Relaxed surfaces of CuNi2In6 (I4/mmm)

Miller indices refer to the conventional cell with roughly a = 4.3 Å, c = 18.4 Å. A slab's termination, or an adsorbate's site, needn't be the most stable one. Unless it was free, the lattice is the bulk crystal's, which may come from another functional.

A (103) slab (3 Cu, 18 In and 6 Ni atoms), relaxed in r2SCAN:
27
Lattice="4.3847 0 0 -2.1924 11.4009 0 0 0 23.3458" pbc="T T F"
In -0.001 2.447 7.266
In 2.19 6.475 7.284
In -0.002 10.118 7.358
Cu 2.192 3.817 8.037
Ni -0.002 7.631 8.176
Ni 2.191 11.388 8.193
In -0.002 5.111 8.91
In 2.19 1.241 8.952
In 2.19 8.882 9.055
In 2.193 3.856 10.748
In -0.001 7.614 10.812
In 2.193 11.373 10.807
Ni 0.001 5.08 11.601
Cu 2.192 1.283 11.673
Ni 2.191 8.887 11.745
In 0 2.594 12.539
In 2.193 6.352 12.534
In 0 10.111 12.597
In 0.002 5.085 14.291
In 2.194 1.325 14.394
In 2.194 8.856 14.436
Ni 0.001 2.578 15.153
Ni 2.194 6.335 15.17
Cu 0.001 10.149 15.309
In 2.194 3.849 15.988
In 0.001 0.119 16.08
In 0.003 7.491 16.062

A (103) slab with H added as an adsorbate (6 Cu, 1 H, 36 In and 12 Ni atoms), relaxed in r2SCAN with the first 30 atoms held:
55
Lattice="8.7694 0 0 -2.1924 11.4009 0 0 0 23.3458" pbc="T T F"
In -0.001 2.447 6.016
In 4.383 2.447 6.016
In 2.19 6.475 6.034
In 6.575 6.475 6.034
In -0.002 10.118 6.108
In 4.383 10.118 6.108
Cu 2.192 3.817 6.787
Cu 6.576 3.817 6.787
Ni -0.002 7.631 6.926
Ni 4.383 7.631 6.926
Ni 2.191 11.388 6.943
Ni 6.576 11.388 6.943
In 2.19 1.241 7.702
In 6.575 1.241 7.702
In -0.002 5.111 7.66
In 4.383 5.111 7.66
In 2.19 8.882 7.805
In 6.575 8.882 7.805
In 2.193 3.856 9.498
In 6.577 3.856 9.498
In -0.001 7.614 9.562
In 4.384 7.614 9.562
In 2.193 11.373 9.557
In 6.577 11.373 9.557
Cu 2.192 1.283 10.423
Cu 6.577 1.283 10.423
Ni 0.001 5.08 10.351
Ni 4.386 5.08 10.351
Ni 2.191 8.887 10.495
Ni 6.576 8.887 10.495
In 0.001 2.579 11.349
In 4.39 2.577 11.303
In 2.189 6.344 11.284
In 6.585 6.339 11.278
In 0.001 10.107 11.354
In 4.384 10.11 11.356
In 0.006 5.086 13.028
In 4.384 5.087 13.014
In 2.205 1.319 13.143
In 6.578 1.321 13.158
In 2.194 8.84 13.192
In 6.581 8.821 13.172
Ni 4.377 2.573 13.929
Ni 2.189 6.314 13.932
Ni 6.58 6.315 13.93
Ni 0.006 2.582 14.03
Cu 0.006 10.14 14.068
Cu 4.378 10.141 14.065
In 0.001 0.068 14.805
In 2.221 3.861 14.79
In 6.545 3.86 14.761
In 0 7.468 14.834
In 4.382 7.474 14.829
In 4.379 0.124 14.864
H 0.263 2.953 15.486

A (103) slab with H added as an adsorbate (6 Cu, 1 H, 36 In and 12 Ni atoms), relaxed in r2SCAN with the first 30 atoms held:
55
Lattice="8.7694 0 0 -2.1924 11.4009 0 0 0 23.3458" pbc="T T F"
In -0.001 2.447 6.016
In 4.383 2.447 6.016
In 2.19 6.475 6.034
In 6.575 6.475 6.034
In -0.002 10.118 6.108
In 4.383 10.118 6.108
Cu 2.192 3.817 6.787
Cu 6.576 3.817 6.787
Ni -0.002 7.631 6.926
Ni 4.383 7.631 6.926
Ni 2.191 11.388 6.943
Ni 6.576 11.388 6.943
In 2.19 1.241 7.702
In 6.575 1.241 7.702
In -0.002 5.111 7.66
In 4.383 5.111 7.66
In 2.19 8.882 7.805
In 6.575 8.882 7.805
In 2.193 3.856 9.498
In 6.577 3.856 9.498
In -0.001 7.614 9.562
In 4.384 7.614 9.562
In 2.193 11.373 9.557
In 6.577 11.373 9.557
Cu 2.192 1.283 10.423
Cu 6.577 1.283 10.423
Ni 0.001 5.08 10.351
Ni 4.386 5.08 10.351
Ni 2.191 8.887 10.495
Ni 6.576 8.887 10.495
In 0.011 2.585 11.29
In 4.375 2.583 11.293
In 6.584 6.346 11.288
In 2.196 6.35 11.291
In 0.005 10.098 11.417
In 4.379 10.093 11.361
In 0.019 5.056 13.037
In 4.396 5.067 13.046
In 2.197 1.312 13.136
In 6.606 1.321 13.108
In 2.201 8.873 13.216
In 6.591 8.859 13.17
Ni 0.021 2.558 13.918
Ni 4.4 2.564 13.91
Ni 2.21 6.327 13.929
Ni 6.589 6.329 13.919
Cu 4.438 10.153 14.084
Cu 0.007 10.158 14.208
In 6.588 3.841 14.748
In 4.446 0.145 14.849
In 2.2 3.832 14.759
In 0.007 7.444 14.81
In 4.403 7.487 14.809
In 8.717 0.188 14.996
H -0.613 10.594 15.634

A (103) slab with CO added as an adsorbate (1 C, 6 Cu, 36 In, 12 Ni and 1 O atoms), relaxed in r2SCAN with the first 30 atoms held:
56
Lattice="8.7694 0 0 -2.1924 11.4009 0 0 0 23.3458" pbc="T T F"
In -0.001 2.447 6.016
In 4.383 2.447 6.016
In 2.19 6.475 6.034
In 6.575 6.475 6.034
In -0.002 10.118 6.108
In 4.383 10.118 6.108
Cu 2.192 3.817 6.787
Cu 6.576 3.817 6.787
Ni -0.002 7.631 6.926
Ni 4.383 7.631 6.926
Ni 2.191 11.388 6.943
Ni 6.576 11.388 6.943
In 2.19 1.241 7.702
In 6.575 1.241 7.702
In -0.002 5.111 7.66
In 4.383 5.111 7.66
In 2.19 8.882 7.805
In 6.575 8.882 7.805
In 2.193 3.856 9.498
In 6.577 3.856 9.498
In -0.001 7.614 9.562
In 4.384 7.614 9.562
In 2.193 11.373 9.557
In 6.577 11.373 9.557
Cu 2.192 1.283 10.423
Cu 6.577 1.283 10.423
Ni 0.001 5.08 10.351
Ni 4.386 5.08 10.351
Ni 2.191 8.887 10.495
Ni 6.576 8.887 10.495
In 4.387 2.573 11.296
In 2.17 6.342 11.28
In 6.601 6.331 11.268
In 0.001 10.112 11.35
In 4.385 10.115 11.347
In 0.001 2.585 11.396
In 4.388 5.119 12.957
In 0.004 5.063 13.077
In 6.575 8.808 13.143
In 2.183 1.335 13.176
In 6.593 1.334 13.174
In 2.203 8.844 13.183
Ni 4.386 2.562 13.902
Ni 2.191 6.333 13.921
Ni 6.581 6.337 13.924
Cu 0.021 10.132 14.055
Cu 4.37 10.138 14.052
Ni 0 2.57 14.229
In 4.384 0.119 14.827
In 2.337 3.917 14.762
In 6.432 3.917 14.76
In 0.003 7.484 14.818
In 4.381 7.467 14.834
In 6.58 11.354 14.786
C -0.004 2.676 15.971
O -0.004 2.713 17.13
